Relaxed structures from a DFT study of a C dangling bond (backed by three Si) near the interface of SiO2 on the polar faces of 4H-SiC

They can include metastable forms and reference structures, such as a clean host or a free molecule. Learned potentials proposed many of the starting structures, and made any amorphous part.

A reaction's end (C91H10O64Si120), relaxed in r2SCAN:
285
Lattice="11.0972 0 0 -0.4268 11.089 0 -0.8096 0.6209 25.9901" pbc="T T T"
C 4.06 4.631 0.503
C 3.172 7.622 0.627
C 7.963 1.038 0.734
C 4.936 1.632 0.658
C 0.973 5.298 0.725
C 6.158 6.859 0.698
C 8.277 9.024 0.699
C 10.851 0.109 0.772
C 1.887 2.377 0.762
C 10.016 3.048 0.783
C 7.035 3.887 0.775
C 9.185 6.064 0.812
C 0.185 8.286 0.803
C 5.305 9.814 0.783
C 2.321 10.554 0.781
Si 3.627 2.896 1.237
Si 2.755 5.849 1.169
Si 6.6 2.173 1.35
Si 5.739 5.126 1.29
Si 7.855 7.317 1.349
Si 4.879 8.082 1.331
Si 7.036 10.318 1.269
Si 1.46 0.66 1.388
Si 0.607 3.576 1.382
Si 8.739 4.315 1.388
Si -0.224 6.581 1.434
Si 1.897 8.81 1.35
Si 9.983 9.494 1.379
Si 4.04 11.041 1.372
Si 9.633 1.364 1.496
C 2.753 5.84 3.125
C 6.598 2.149 3.236
C 3.622 2.896 3.165
C 5.731 5.108 3.192
C 7.878 7.316 3.232
C 4.881 8.069 3.215
C 1.907 8.8 3.236
C 7.037 10.309 3.191
C 4.039 11.033 3.247
C 1.47 0.666 3.265
C 9.604 1.386 3.331
C 0.621 3.607 3.261
C 8.738 4.354 3.261
C -0.219 6.569 3.287
C 10.002 9.517 3.26
Si 5.313 3.384 3.842
Si 2.343 4.123 3.822
Si 4.451 6.338 3.822
Si 6.595 8.568 3.836
Si 6.176 0.427 3.863
Si 3.188 1.176 3.86
Si 0.212 1.894 3.922
Si 8.301 2.631 3.891
Si 10.447 4.841 3.891
Si 7.44 5.592 3.853
Si 1.499 7.068 3.853
Si 9.584 7.801 3.888
Si 3.61 9.303 3.867
Si 0.621 10.023 3.882
Si 8.729 10.748 3.899
C 5.316 3.379 5.744
C 2.346 4.124 5.734
C 7.445 5.594 5.745
C 4.457 6.341 5.728
C 1.496 7.071 5.749
C 6.594 8.564 5.736
C 6.174 0.416 5.755
C 3.187 1.171 5.762
C 0.204 1.896 5.796
C 8.301 2.63 5.771
C 10.446 4.848 5.77
C 9.588 7.805 5.771
C 3.611 9.302 5.761
C 0.625 10.028 5.776
C 8.728 10.753 5.779
Si 1.485 0.667 6.406
Si 9.582 1.394 6.389
Si 6.59 2.137 6.38
Si 3.616 2.892 6.388
Si 0.643 3.628 6.384
Si 8.731 4.36 6.375
Si 5.733 5.11 6.362
Si 2.766 5.842 6.384
Si -0.213 6.577 6.374
Si 7.868 7.326 6.365
Si 4.888 8.065 6.373
Si 1.911 8.796 6.392
Si 10.014 9.53 6.402
Si 7.019 10.276 6.398
Si 4.041 11.025 6.392
C 5.731 5.112 8.246
C 7.867 7.333 8.241
C 1.483 0.671 8.295
C 9.581 1.392 8.261
C 6.586 2.128 8.263
C 3.618 2.887 8.287
C 0.648 3.629 8.262
C 8.735 4.359 8.252
C 2.764 5.843 8.282
C -0.209 6.583 8.25
C 4.891 8.065 8.268
C 1.911 8.798 8.282
C 10.015 9.536 8.286
C 7.019 10.28 8.289
C 4.039 11.022 8.289
Si 6.997 3.859 8.843
Si 9.166 6.115 8.833
Si 7.878 0.919 8.921
Si 4.887 1.654 8.942
Si 1.914 2.403 8.928
Si 10.043 3.108 8.856
Si 4.038 4.61 8.921
Si 1.057 5.348 8.915
Si 6.169 6.832 8.893
Si 3.193 7.567 8.92
Si 0.202 8.302 8.907
Si 8.301 9.047 8.909
Si 5.313 9.785 8.926
Si 2.336 10.524 8.92
Si -0.66 11.267 8.914
C 10.055 3.097 10.718
C 6.99 3.851 10.693
C 9.166 6.122 10.682
C 7.883 0.924 10.831
C 1.912 2.412 10.835
C 4.042 4.612 10.828
C 1.056 5.345 10.825
C 6.171 6.832 10.79
C 3.197 7.571 10.826
C 0.198 8.298 10.798
C 8.3 9.047 10.805
C 5.314 9.787 10.83
C 2.331 10.527 10.808
C -0.664 11.276 10.806
C 4.885 1.654 10.87
Si 8.736 4.357 11.114
Si 1.476 0.678 11.418
Si 5.776 5.095 11.396
Si -0.253 6.563 11.407
Si 7.886 7.301 11.399
Si 1.901 8.802 11.426
Si 10.018 9.545 11.407
Si 9.591 1.428 11.462
Si 6.611 2.166 11.458
Si 3.606 2.903 11.505
Si 0.608 3.624 11.463
Si 2.769 5.847 11.461
Si 4.907 8.063 11.47
Si 7.024 10.282 11.451
Si 4.026 11.002 11.484
C 8.743 4.341 12.838
C 1.48 0.68 13.275
C 5.82 5.082 13.276
C -0.281 6.536 13.309
C 7.905 7.274 13.297
C 1.883 8.801 13.301
C 10.02 9.561 13.277
C 7.024 10.283 13.341
C 9.588 1.454 13.443
C 6.625 2.178 13.39
C 0.569 3.628 13.416
C 2.788 5.863 13.366
C 4.924 8.059 13.412
C 4.024 10.986 13.403
C 3.588 2.923 13.467
Si 7.641 5.441 13.812
Si 8.36 2.881 13.896
Si 10.2 4.796 13.865
Si 4.56 6.302 13.929
Si 1.425 7.077 13.906
Si 9.601 7.817 13.862
Si 0.622 10.048 13.897
Si 8.733 10.779 13.947
Si 6.171 0.432 13.974
Si 3.167 1.15 13.971
Si 0.23 1.877 14.004
Si 5.353 3.414 13.967
Si 2.252 4.199 14.044
Si 6.667 8.53 13.978
Si 3.563 9.224 14.034
C 8.723 4.409 15.164
H 1.261 7.156 15.352
O 9.544 7.948 15.493
O 0.675 10.216 15.544
O 6.046 0.444 15.589
O 2.96 1.032 15.604
O 5.523 3.622 15.599
O 4.807 6.167 15.557
O 6.993 8.566 15.613
O 8.739 10.521 15.58
O 0.432 1.665 15.666
O 1.995 4.489 15.657
O 3.342 8.969 15.654
Si 8.493 9.009 16.149
Si 1.534 0.55 16.231
H 8.704 4.451 16.25
Si 5.196 4.913 16.522
H 10.376 1.753 17.101
Si 2.414 5.152 17.084
O 2.475 6.765 17.07
Si 3.103 8.26 17.107
Si 6.207 0.763 17.151
O 7.419 1.816 17.316
O 3.884 4.564 17.398
O 6.275 5.283 17.659
O 8.766 8.948 17.716
O 4.86 1.447 17.757
O 4.565 8.193 17.779
O 1.223 11.501 17.833
O 9.979 1.513 17.949
O 6.095 10.422 17.866
O 2.108 9.105 18.066
O 1.51 4.639 18.313
Si 8.581 2.155 18.392
O 8.707 3.77 18.553
Si 5.598 9.081 18.632
O 8.93 6.457 18.706
Si 8.4 7.97 18.949
Si 1.467 10.311 18.932
Si 4.511 2.227 19.142
O 6.789 8.08 19.061
Si 5.848 5.048 19.249
O 2.944 2.608 19.26
O 5.445 3.494 19.411
Si 8.665 5.071 19.521
Si 1.848 3.736 19.63
O 0.054 9.991 19.63
H 4.793 5.951 19.697
O 8.119 1.438 19.77
O 4.859 9.571 19.97
O 0.436 3.113 20.085
O 7.179 5.242 20.147
O 2.495 10.646 20.18
O 4.919 1.182 20.302
O 9.082 8.536 20.284
O 9.713 4.871 20.724
Si 4.061 10.768 20.668
Si 10.086 9.686 20.812
O 2.423 4.645 20.873
Si 8.642 1.148 21.266
Si -0.543 3.594 21.286
O 9.162 10.923 21.292
H 1.855 0.565 21.437
O 9.515 2.441 21.714
O 1.106 1.07 21.769
O 1.046 6.692 21.755
O -0.215 9.043 22.078
O 7.324 0.941 22.211
Si 1.637 5.231 22.171
O 4.507 10.665 22.223
O 0.397 4.203 22.484
H 0.843 0.638 22.588
Si 0.197 7.642 22.753
Si 5.611 11.518 23.071
O 9.965 6.811 23.209
O 2.521 5.493 23.507
O 5.206 1.55 23.851
O 1.149 7.919 24.043
O 8.838 4.461 24.099
O 4.119 3.696 24.232
O 9.778 2.031 24.323
O 5.071 5.991 24.307
O 3.94 8.191 24.269
O 6.682 8.239 24.28
O 2.384 10.12 24.342
O 8.71 10.379 24.338
O 6.159 10.641 24.301
O 2.614 1.587 24.41
O 0.003 11.227 24.366
Si 9.595 5.88 24.469
Si 3.672 5.171 24.603
Si 4.074 2.204 24.768
Si 5.321 7.511 24.819
Si 2.444 8.56 24.767
Si 7.317 9.665 24.835
Si 1.51 11.317 24.944
Si 9.625 11.627 24.906
Si 8.804 3.123 25.044
O 7.453 2.136 25.324
O -0.09 5.664 25.284
O 8.552 6.763 25.355
H 0.997 3.008 25.657
H 6.256 4.493 25.67
H -0.641 8.859 25.698
H 4.462 10.45 25.681

A reaction's end (C91H10O64Si120), relaxed in r2SCAN:
285
Lattice="11.0972 0 0 -0.4268 11.089 0 -0.8096 0.6209 25.9901" pbc="T T T"
C 4.042 4.638 0.502
C 3.148 7.635 0.615
C 4.925 1.626 0.657
C 1.873 2.385 0.745
C 0.941 5.302 0.717
C 6.128 6.874 0.699
C 8.255 9.041 0.694
C 2.318 10.556 0.73
C 10.829 0.126 0.761
C 7.935 1.054 0.757
C 9.986 3.057 0.786
C 7.009 3.896 0.789
C 9.157 6.082 0.809
C 0.166 8.3 0.797
C 5.264 9.844 0.842
Si 3.615 2.898 1.223
Si 2.73 5.857 1.154
Si 5.713 5.137 1.296
Si 7.827 7.332 1.349
Si 1.882 8.827 1.335
Si 7.023 10.34 1.289
Si 1.451 0.661 1.357
Si 6.571 2.183 1.37
Si 0.586 3.579 1.374
Si 8.715 4.328 1.39
Si -0.247 6.594 1.427
Si 4.843 8.08 1.352
Si 9.967 9.512 1.371
Si 3.996 11.073 1.425
Si 9.615 1.374 1.5
C 2.729 5.849 3.118
C 1.452 0.673 3.249
C 3.601 2.904 3.161
C 5.707 5.12 3.198
C 7.854 7.328 3.232
C 4.855 8.078 3.231
C 1.887 8.813 3.228
C 7.008 10.315 3.201
C 9.581 1.394 3.334
C 6.574 2.159 3.252
C 0.6 3.612 3.256
C 8.717 4.365 3.263
C -0.24 6.579 3.282
C 9.98 9.529 3.254
C 4.003 11.052 3.285
Si 5.288 3.395 3.849
Si 2.322 4.132 3.816
Si 4.426 6.344 3.828
Si 1.478 7.079 3.846
Si 6.571 8.574 3.844
Si 6.149 0.439 3.877
Si 3.156 1.194 3.873
Si 0.194 1.899 3.916
Si 8.281 2.641 3.895
Si 10.429 4.85 3.888
Si 7.419 5.602 3.856
Si 9.564 7.811 3.885
Si 3.582 9.313 3.878
Si 0.602 10.034 3.876
Si 8.708 10.757 3.902
C 2.327 4.133 5.732
C 7.427 5.603 5.748
C 4.437 6.348 5.733
C 1.478 7.08 5.746
C 6.574 8.571 5.742
C 6.155 0.424 5.765
C 3.164 1.184 5.772
C 0.186 1.903 5.793
C 8.283 2.639 5.775
C 5.296 3.388 5.75
C 10.429 4.856 5.768
C 9.57 7.814 5.769
C 3.591 9.309 5.77
C 0.607 10.037 5.774
C 8.709 10.761 5.782
Si 1.465 0.676 6.41
Si 9.565 1.402 6.39
Si 6.572 2.146 6.385
Si 3.596 2.903 6.394
Si 0.626 3.635 6.382
Si 8.715 4.369 6.376
Si 5.715 5.118 6.366
Si 2.746 5.85 6.385
Si -0.23 6.585 6.373
Si 7.851 7.334 6.368
Si 4.869 8.072 6.378
Si 1.891 8.804 6.394
Si 9.997 9.538 6.402
Si 7.001 10.284 6.403
Si 4.02 11.034 6.398
C 7.853 7.34 8.244
C 1.467 0.678 8.299
C 9.567 1.399 8.263
C 6.571 2.136 8.267
C 3.603 2.895 8.293
C 0.634 3.636 8.262
C 8.721 4.366 8.254
C 5.717 5.12 8.25
C 2.748 5.85 8.284
C -0.223 6.59 8.251
C 4.876 8.071 8.273
C 1.895 8.805 8.285
C 10.001 9.543 8.287
C 7.005 10.287 8.294
C 4.024 11.029 8.294
Si 6.984 3.867 8.846
Si 9.153 6.122 8.835
Si 7.865 0.926 8.923
Si 4.873 1.661 8.946
Si 1.899 2.409 8.932
Si 10.03 3.115 8.858
Si 4.024 4.618 8.925
Si 1.043 5.354 8.917
Si 6.155 6.839 8.897
Si 3.178 7.574 8.924
Si 0.188 8.308 8.909
Si 8.288 9.053 8.912
Si 5.299 9.792 8.929
Si 2.321 10.53 8.923
Si -0.674 11.274 8.917
C 10.046 3.103 10.72
C 6.98 3.857 10.697
C 9.156 6.127 10.685
C 7.873 0.93 10.834
C 1.901 2.417 10.839
C 4.032 4.618 10.833
C 1.046 5.351 10.828
C 6.161 6.838 10.794
C 3.187 7.576 10.83
C 0.188 8.303 10.801
C 8.291 9.052 10.807
C 5.304 9.792 10.834
C 2.321 10.531 10.812
C -0.674 11.282 10.809
C 4.874 1.659 10.875
Si 8.727 4.362 11.116
Si 1.467 0.682 11.421
Si 5.766 5.1 11.401
Si -0.263 6.569 11.41
Si 7.877 7.307 11.401
Si 1.891 8.806 11.432
Si 10.008 9.55 11.41
Si 9.582 1.434 11.465
Si 6.601 2.172 11.46
Si 3.596 2.908 11.509
Si 0.599 3.63 11.467
Si 2.759 5.852 11.466
Si 4.897 8.068 11.474
Si 7.016 10.286 11.451
Si 4.016 11.006 11.487
C 8.737 4.345 12.84
C 1.477 0.683 13.278
C 5.813 5.086 13.281
C -0.287 6.541 13.313
C 7.899 7.278 13.299
C 1.877 8.803 13.308
C 10.015 9.566 13.28
C 7.021 10.286 13.34
C 9.584 1.46 13.446
C 6.618 2.183 13.392
C 0.564 3.634 13.423
C 2.782 5.867 13.372
C 4.919 8.062 13.416
C 4.018 10.987 13.407
C 3.582 2.926 13.473
Si 7.634 5.445 13.814
Si 8.354 2.886 13.898
Si 10.193 4.8 13.868
Si 4.554 6.306 13.934
Si 1.419 7.079 13.913
Si 9.595 7.822 13.864
Si 0.617 10.051 13.902
Si 8.728 10.785 13.946
Si 6.168 0.433 13.969
Si 3.164 1.152 13.975
Si 0.229 1.881 14.005
Si 5.347 3.418 13.973
Si 6.662 8.534 13.981
Si 3.558 9.224 14.043
Si 2.249 4.202 14.053
C 8.716 4.415 15.165
H 1.26 7.152 15.361
O 9.541 7.955 15.495
O 6.053 0.436 15.584
O 2.968 1.027 15.609
O 5.514 3.628 15.606
O 4.801 6.173 15.564
O 6.993 8.571 15.615
O 0.673 10.218 15.55
O 8.734 10.529 15.579
O 0.448 1.67 15.665
O 2.009 4.485 15.672
O 3.342 8.953 15.662
Si 1.542 0.547 16.24
Si 8.492 9.018 16.15
H 8.695 4.458 16.25
Si 5.202 4.923 16.529
H 10.439 1.784 17.036
Si 6.255 0.74 17.141
Si 2.419 5.141 17.105
O 2.467 6.757 17.102
Si 3.11 8.25 17.121
O 7.472 1.792 17.286
O 3.9 4.58 17.423
O 6.304 5.291 17.646
O 8.78 8.966 17.716
O 4.919 1.419 17.772
O 4.574 8.186 17.792
O 6.15 10.395 17.838
O 1.236 11.499 17.842
O 10.053 1.547 17.892
O 2.125 9.106 18.079
Si 8.645 2.154 18.34
O 1.516 4.587 18.326
O 8.749 3.774 18.496
Si 5.624 9.075 18.626
O 8.983 6.478 18.683
Si 8.424 7.981 18.944
Si 1.508 10.321 18.953
Si 4.59 2.216 19.148
O 6.811 8.063 19.054
Si 5.922 5.039 19.244
O 3.026 2.604 19.25
O 5.535 3.479 19.389
Si 8.74 5.072 19.468
Si 1.911 3.696 19.635
O 8.228 1.419 19.722
H 4.868 5.924 19.722
O 0.109 9.983 19.674
O 4.909 9.608 19.956
O 7.268 5.229 20.126
O 0.561 2.975 20.166
O 2.539 10.676 20.173
O 4.983 1.196 20.331
O 9.087 8.56 20.285
O 9.843 4.854 20.62
Si 4.088 10.781 20.673
Si -0.961 9.655 20.839
O 2.46 4.637 20.863
H 3.554 7.422 21.122
Si 8.736 1.15 21.224
Si -0.477 3.584 21.265
O 9.301 10.961 21.306
O 9.566 2.457 21.693
O 1.024 6.645 21.738
H 3.913 7.598 21.746
O 7.404 0.945 22.133
O -0.209 8.983 22.11
Si 1.669 5.215 22.163
O 4.568 10.669 22.224
O 0.439 4.173 22.483
Si 0.18 7.567 22.769
Si 5.682 11.588 22.985
O 9.918 6.757 23.179
O 2.555 5.46 23.489
O 5.299 1.648 23.74
O 8.743 4.478 24.114
O 1.114 7.708 24.09
O 2.043 9.976 24.13
O 6.249 10.713 24.236
O 2.707 1.504 24.307
O 9.649 2.042 24.299
O 4.122 3.669 24.283
O 5.071 5.989 24.317
O 3.879 8.164 24.25
O 6.619 8.284 24.282
O 8.748 10.354 24.343
O -0.019 11.413 24.329
Si 9.535 5.877 24.471
Si 3.681 5.149 24.611
Si 4.132 2.143 24.746
Si 2.367 8.522 24.735
Si 5.272 7.519 24.82
Si 7.341 9.671 24.829
H 4.863 10.51 24.882
Si 1.499 11.293 24.852
Si 9.606 11.666 24.886
Si 8.726 3.141 25.055
O -0.16 5.624 25.291
O 8.521 6.805 25.348
O 7.374 2.172 25.355
O 4.073 10.639 25.447
H 0.986 3.016 25.638
H 6.224 4.495 25.685
H -0.662 8.875 25.692

A reaction's end (C91H10O64Si120), relaxed in HSE06:
285
Lattice="11.0972 0 0 -0.4268 11.089 0 -0.8096 0.6209 25.9901" pbc="T T T"
C 4.061 4.63 0.516
C 3.17 7.622 0.642
C 7.969 1.046 0.749
C 4.944 1.633 0.677
C 0.973 5.298 0.737
C 6.157 6.861 0.716
C 8.275 9.03 0.716
C 10.854 0.112 0.793
C 1.891 2.378 0.782
C 10.018 3.05 0.808
C 7.037 3.889 0.794
C 9.188 6.066 0.819
C 0.186 8.288 0.822
C 5.309 9.816 0.798
C 2.321 10.555 0.8
Si 2.755 5.848 1.184
Si 3.632 2.895 1.252
Si 5.738 5.126 1.304
Si 4.879 8.084 1.345
Si 7.038 10.326 1.287
Si 1.463 0.661 1.408
Si 6.604 2.176 1.373
Si 0.611 3.577 1.403
Si 8.741 4.319 1.405
Si 7.856 7.319 1.361
Si 1.898 8.812 1.367
Si 9.983 9.496 1.395
Si 4.042 11.043 1.387
Si 9.636 1.365 1.518
Si -0.223 6.581 1.451
C 2.754 5.84 3.135
C 3.625 2.896 3.176
C 5.73 5.109 3.204
C 7.879 7.317 3.242
C 4.881 8.071 3.227
C 1.909 8.801 3.25
C 7.038 10.312 3.203
C 1.472 0.666 3.281
C 9.606 1.387 3.349
C 6.6 2.15 3.254
C 0.623 3.607 3.278
C 8.739 4.356 3.275
C -0.218 6.569 3.302
C 10.003 9.518 3.273
C 4.04 11.034 3.26
Si 2.346 4.124 3.832
Si 4.452 6.339 3.831
Si 6.595 8.57 3.843
Si 6.177 0.427 3.875
Si 3.19 1.177 3.87
Si 0.214 1.894 3.935
Si 8.303 2.632 3.903
Si 5.314 3.386 3.854
Si 10.449 4.842 3.902
Si 7.441 5.593 3.862
Si 1.501 7.068 3.863
Si 9.585 7.801 3.898
Si 3.611 9.304 3.878
Si 0.622 10.023 3.893
Si 8.729 10.748 3.91
C 2.348 4.124 5.74
C 4.457 6.342 5.733
C 6.594 8.564 5.74
C 6.175 0.415 5.763
C 3.189 1.171 5.769
C 0.205 1.896 5.805
C 8.301 2.631 5.779
C 5.317 3.379 5.751
C 10.447 4.847 5.778
C 7.446 5.594 5.751
C 1.498 7.071 5.754
C 9.588 7.805 5.777
C 3.612 9.302 5.768
C 0.625 10.027 5.784
C 8.728 10.752 5.787
Si 1.486 0.667 6.41
Si 9.583 1.394 6.392
Si 6.59 2.136 6.383
Si 3.617 2.891 6.393
Si 0.645 3.627 6.386
Si 8.732 4.36 6.378
Si 5.733 5.11 6.364
Si 2.767 5.842 6.388
Si -0.212 6.576 6.376
Si 7.868 7.326 6.366
Si 4.889 8.065 6.375
Si 1.912 8.796 6.395
Si 10.014 9.529 6.405
Si 7.019 10.275 6.402
Si 4.042 11.025 6.397
C 5.73 5.112 8.245
C -0.207 6.582 8.249
C 7.866 7.333 8.239
C 1.484 0.67 8.296
C 9.581 1.39 8.261
C 6.585 2.126 8.263
C 3.618 2.885 8.288
C 0.65 3.628 8.261
C 8.736 4.358 8.253
C 2.764 5.842 8.282
C 4.891 8.064 8.267
C 1.912 8.797 8.282
C 10.015 9.535 8.286
C 7.018 10.28 8.29
C 4.039 11.021 8.29
Si 6.996 3.858 8.836
Si 9.167 6.115 8.826
Si 7.879 0.918 8.919
Si 4.887 1.652 8.942
Si 1.915 2.401 8.927
Si 10.045 3.105 8.851
Si 4.038 4.608 8.919
Si 1.058 5.346 8.912
Si 6.169 6.832 8.889
Si 3.194 7.566 8.917
Si 0.202 8.301 8.903
Si 8.3 9.046 8.906
Si 5.313 9.784 8.924
Si 2.336 10.523 8.918
Si -0.66 11.266 8.911
C 10.057 3.093 10.709
C 6.988 3.848 10.684
C 9.166 6.121 10.672
C 7.882 0.922 10.825
C 1.912 2.41 10.829
C 4.043 4.609 10.821
C 1.056 5.342 10.818
C 6.17 6.831 10.783
C 3.198 7.568 10.819
C 0.198 8.295 10.79
C 8.299 9.045 10.798
C 5.313 9.785 10.825
C 2.332 10.525 10.803
C -0.664 11.274 10.799
C 4.884 1.651 10.866
Si 8.737 4.354 11.09
Si 1.476 0.676 11.406
Si 6.61 2.164 11.449
Si 5.776 5.093 11.385
Si 2.769 5.844 11.45
Si -0.254 6.56 11.395
Si 7.886 7.299 11.387
Si 1.901 8.8 11.416
Si 10.017 9.542 11.395
Si 7.024 10.28 11.441
Si 9.591 1.425 11.454
Si 3.605 2.901 11.498
Si 0.607 3.621 11.454
Si 4.906 8.061 11.461
Si 4.026 11 11.478
C 8.744 4.337 12.813
C 1.479 0.677 13.261
C 5.823 5.081 13.261
C -0.281 6.53 13.292
C 7.905 7.267 13.28
C 1.882 8.797 13.287
C 10.02 9.556 13.261
C 7.023 10.28 13.329
C 9.586 1.451 13.429
C 6.626 2.177 13.376
C 0.567 3.625 13.402
C 2.789 5.86 13.351
C 4.924 8.056 13.399
C 4.023 10.983 13.397
C 3.586 2.922 13.457
Si 10.198 4.791 13.841
Si 7.643 5.435 13.788
Si 9.6 7.812 13.841
Si 8.36 2.881 13.871
Si 4.561 6.298 13.912
Si 1.425 7.072 13.887
Si 0.621 10.045 13.878
Si 8.733 10.772 13.93
Si 6.172 0.432 13.964
Si 3.163 1.147 13.958
Si 0.227 1.873 13.988
Si 5.354 3.414 13.951
Si 2.249 4.197 14.029
Si 6.668 8.525 13.957
Si 3.561 9.219 14.022
C 8.724 4.405 15.13
H 1.261 7.148 15.333
O 4.807 6.162 15.538
O 9.544 7.938 15.47
O 0.67 10.212 15.522
O 6.056 0.455 15.579
O 2.95 1.027 15.587
O 0.427 1.657 15.648
O 5.523 3.627 15.579
O 1.988 4.491 15.639
O 6.996 8.557 15.587
O 3.335 8.961 15.64
O 8.74 10.505 15.559
Si 8.492 8.995 16.123
Si 1.525 0.542 16.21
H 8.707 4.447 16.215
Si 5.19 4.911 16.503
O 2.467 6.763 17.047
Si 6.199 0.766 17.143
H 10.371 1.776 17.077
Si 2.407 5.151 17.065
Si 3.089 8.256 17.091
O 7.418 1.802 17.329
O 3.877 4.565 17.373
O 6.26 5.275 17.649
O 4.856 1.463 17.738
O 8.754 8.926 17.69
O 4.542 8.202 17.778
O 1.214 11.48 17.811
O 9.984 1.541 17.928
O 6.062 10.425 17.858
O 2.085 9.088 18.051
O 1.511 4.647 18.3
Si 8.584 2.156 18.391
O 8.688 3.771 18.552
Si 5.577 9.085 18.628
O 8.913 6.456 18.719
Si 8.38 7.97 18.934
Si 1.46 10.298 18.916
O 6.773 8.088 19.046
Si 4.494 2.23 19.125
O 2.929 2.614 19.239
Si 5.828 5.045 19.235
O 5.421 3.496 19.406
Si 8.642 5.067 19.523
Si 1.842 3.744 19.617
O 0.056 9.995 19.64
H 4.775 5.953 19.679
O 8.154 1.429 19.771
O 4.85 9.57 19.972
O 0.425 3.134 20.069
O 7.155 5.238 20.137
O 2.488 10.636 20.16
O 4.899 1.179 20.276
O 9.055 8.557 20.262
O 9.685 4.86 20.727
Si 4.051 10.77 20.66
Si 10.08 9.671 20.808
O 2.421 4.647 20.861
Si 8.661 1.145 21.271
Si -0.546 3.598 21.279
O 9.2 10.931 21.306
H 1.839 0.564 21.375
O 9.533 2.434 21.721
O 1.279 1.193 21.836
O 1.059 6.684 21.769
O -0.228 9.011 22.064
O 7.334 0.935 22.201
Si 1.647 5.22 22.169
O 4.511 10.684 22.209
O 0.398 4.205 22.47
H 0.891 0.715 22.571
Si 0.205 7.629 22.763
Si 5.618 11.522 23.065
O 9.98 6.798 23.232
O 2.53 5.461 23.508
O 5.216 1.547 23.858
O 1.159 7.923 24.044
O 8.839 4.461 24.134
O 9.764 2.029 24.347
O 4.15 3.696 24.26
O 5.065 6.001 24.324
O 3.94 8.2 24.292
O 6.681 8.242 24.31
O 6.169 10.641 24.289
O 2.63 1.592 24.448
O 2.377 10.124 24.365
O 8.717 10.38 24.369
O 0.007 11.252 24.38
Si 9.599 5.877 24.495
Si 3.678 5.166 24.615
Si 4.092 2.203 24.785
Si 5.317 7.517 24.84
Si 2.442 8.566 24.784
Si 7.317 9.672 24.851
Si 9.629 11.631 24.928
Si 1.512 11.326 24.963
Si 8.803 3.122 25.075
O -0.091 5.667 25.316
O 7.453 2.142 25.363
O 8.562 6.762 25.378
H 1 3.005 25.678
H 6.256 4.493 25.69
H -0.64 8.863 25.718
H 4.469 10.453 25.696
